Relaxed structures: Fm-3m BaTe(100) on I4/mmm Sr4P2O(001)

1 cell of BaTe(100) on 1 of Sr4P2O(001), with [01-1] along [010]; the film is strained by −3.4% and −3.4% in the plane and +0.8% along its normal. The learned potential PET-MAD placed the film on the substrate, for up to three pairs of terminations. DFT then relaxed up to 6 Å on each side of the interface, with the rest of the substrate held and the rest of the film rigid, and the same atoms of each slab alone.

The interface (6 Ba, 3 O, 6 P, 12 Sr and 6 Te atoms), relaxed in r2SCAN+rVV10:
33
Lattice="4.796 0 0 0 4.796 0 0 0 56" pbc="T T F"
Sr 0.003 0.01 6.915
P 2.391 2.393 7.481
O 4.795 4.795 9.507
Sr 2.397 0 9.624
Sr 4.793 2.398 9.627
P 2.398 2.398 11.835
Sr 0 0 12.471
Sr 2.398 2.398 14.863
P 0 0 15.499
Sr 2.398 0 17.654
Sr 0 2.398 17.654
O 2.398 2.398 17.654
P 0 0 19.808
Sr 2.398 2.398 20.445
Sr 0 0 22.837
P 2.398 2.398 23.473
Sr 4.795 2.397 25.627
O 0 4.795 25.648
Sr 2.398 4.795 25.624
P 2.398 2.397 27.824
Sr 0.001 4.793 28.32
Ba 2.398 2.394 31.271
Te 4.795 4.792 31.534
Te 2.396 2.389 34.924
Ba 4.794 4.787 34.992
Ba 2.395 2.387 38.497
Te 4.793 4.785 38.497
Te 2.395 2.387 42.035
Ba 4.793 4.785 42.035
Ba 2.4 2.392 45.581
Te 0.003 4.792 45.559
Ba 0.004 4.79 49.01
Te 2.401 2.393 49.095

The strained slab of Fm-3m BaTe(100) alone (6 Ba and 6 Te atoms), relaxed in r2SCAN+rVV10:
12
Lattice="4.796 0 0 0 4.796 0 0 0 30.72" pbc="T T F"
Te 4.793 4.782 6.53
Ba 2.395 2.383 6.615
Ba 4.791 4.782 10.041
Te 2.393 2.386 10.068
Ba 2.394 2.383 13.592
Te 4.792 4.781 13.592
Te 2.394 2.383 17.131
Ba 4.792 4.781 17.131
Ba 2.398 2.388 20.676
Te 0.001 4.788 20.654
Ba 0.002 4.785 24.105
Te 2.4 2.389 24.19
